Relaxed point defects in Y4BiSe2 (Cmcm)

Each is one defect in a periodic cell, named by the atoms that it adds and removes. Nearby atoms may have rearranged, and its site needn't be the most stable one. Unless it was free, the lattice is the bulk crystal's, which may come from another functional.

One Y vacancy (Bi10Se20Y39), relaxed in r2SCAN+rVV10:
69
Lattice="-10.3833 -6.6201 0 0 -13.2402 0 -20.7666 -13.2402 13.6914" pbc="T T T"
Y -8.319 -13.24 0
Y -4.186 -13.24 0
Y -6.197 -6.62 0
Y -2.065 -6.62 0
Se -10.383 -15.058 0.82
Se -6.243 -15.036 0.809
Se -4.14 -8.416 0.809
Se -8.345 -8.342 0.769
Se -2.038 -1.722 0.769
Y -6.249 -10.151 1.639
Y -10.383 -10.134 1.633
Y -4.134 -3.531 1.639
Y -12.472 -16.803 1.663
Y -8.294 -16.803 1.663
Y -12.437 -20.732 3.396
Bi -14.544 -18.459 3.412
Y -10.383 -14.171 3.438
Y -14.534 -14.141 3.422
Y -6.233 -14.141 3.422
Bi -12.45 -11.852 3.393
Bi -8.317 -11.852 3.393
Y -8.33 -7.492 3.396
Bi -6.222 -5.218 3.412
Bi -10.383 -18.391 3.609
Y -16.621 -16.79 5.188
Y -12.493 -16.768 5.245
Y -8.273 -16.768 5.245
Y -14.529 -10.17 5.188
Y -10.383 -10.171 5.163
Se -16.588 -21.629 6.046
Se -18.7 -15.021 6.006
Se -14.562 -15.009 6.046
Se -12.45 -8.401 6.006
Se -10.383 -15.022 6.066
Y -18.682 -19.86 6.846
Y -14.517 -19.86 6.846
Y -16.633 -13.24 6.846
Y -12.468 -13.24 6.846
Y -10.383 -6.62 6.846
Se -20.767 -18.078 7.626
Se -16.588 -18.092 7.645
Se -14.562 -11.471 7.645
Se -18.7 -24.699 7.685
Se -12.45 -18.079 7.685
Y -22.877 -16.333 8.446
Y -18.656 -16.333 8.446
Y -20.767 -22.929 8.528
Y -16.621 -22.931 8.504
Y -14.529 -16.311 8.504
Bi -20.767 -14.71 10.083
Bi -24.928 -27.882 10.28
Y -22.82 -25.608 10.295
Bi -22.833 -21.249 10.298
Bi -18.7 -21.249 10.298
Y -24.917 -18.959 10.27
Y -16.616 -18.959 10.27
Y -20.767 -18.929 10.254
Bi -16.606 -14.642 10.28
Y -18.713 -12.368 10.295
Y -22.856 -16.297 12.028
Y -18.678 -16.297 12.028
Y -27.016 -29.569 12.052
Y -20.767 -22.966 12.058
Y -24.901 -22.949 12.052
Se -29.112 -31.379 12.922
Se -22.805 -24.759 12.922
Se -27.01 -24.685 12.882
Se -24.907 -18.065 12.882
Se -20.767 -18.043 12.872

One Se vacancy (Bi10Se19Y40), relaxed in r2SCAN+rVV10:
69
Lattice="-10.3833 -6.6201 0 0 -13.2402 0 -20.7666 -13.2402 13.6914" pbc="T T T"
Y -10.383 -19.671 0.214
Y -8.372 -13.223 0.198
Y -4.124 -13.096 0.18
Y -2.011 -6.603 0.198
Y -6.259 -6.476 0.18
Se -6.154 -14.964 0.76
Se -8.333 -8.354 0.773
Se -4.23 -8.344 0.76
Se -2.05 -1.734 0.773
Y -12.511 -16.705 1.56
Y -8.255 -16.705 1.56
Y -10.383 -10.162 1.628
Y -6.267 -10.132 1.621
Y -4.116 -3.512 1.621
Y -10.383 -14.238 3.168
Bi -14.536 -18.414 3.302
Bi -10.383 -18.305 3.282
Bi -6.23 -5.174 3.302
Y -12.42 -20.698 3.402
Y -14.546 -14.106 3.378
Y -6.221 -14.106 3.378
Bi -12.437 -11.836 3.391
Bi -8.33 -11.836 3.391
Y -8.346 -7.458 3.402
Y -16.628 -16.779 5.167
Y -12.484 -16.777 5.152
Y -8.283 -16.777 5.152
Y -14.522 -10.159 5.167
Y -10.383 -10.144 5.18
Se -10.383 -15.012 5.921
Se -16.6 -21.631 5.997
Se -18.69 -15 6.017
Se -14.55 -15.011 5.997
Se -12.46 -8.38 6.017
Y -18.697 -19.971 7.003
Y -12.453 -13.351 7.003
Y -14.532 -19.974 7.088
Y -20.767 -13.363 7.123
Y -16.617 -13.353 7.088
Se -18.693 -24.703 7.595
Se -20.767 -18.118 7.621
Se -16.625 -18.105 7.611
Se -12.457 -18.083 7.595
Se -14.525 -11.485 7.611
Y -20.767 -22.93 8.444
Y -16.603 -22.959 8.451
Y -22.831 -16.341 8.465
Y -18.702 -16.341 8.465
Y -14.547 -16.339 8.451
Bi -24.906 -27.917 10.218
Y -22.837 -25.568 10.229
Bi -22.847 -21.309 10.196
Bi -18.687 -21.309 10.196
Y -24.921 -18.978 10.243
Y -16.613 -18.978 10.243
Bi -20.767 -14.663 10.212
Bi -16.627 -14.677 10.218
Y -18.697 -12.328 10.229
Y -20.767 -19.006 10.26
Y -26.991 -29.553 12.036
Y -24.925 -22.933 12.036
Y -22.809 -16.335 12.033
Y -18.724 -16.335 12.033
Y -20.767 -22.745 12.25
Se -29.089 -31.294 12.826
Se -22.827 -24.674 12.826
Se -27.036 -24.724 12.876
Se -24.881 -18.104 12.876
Se -20.767 -18.104 12.877
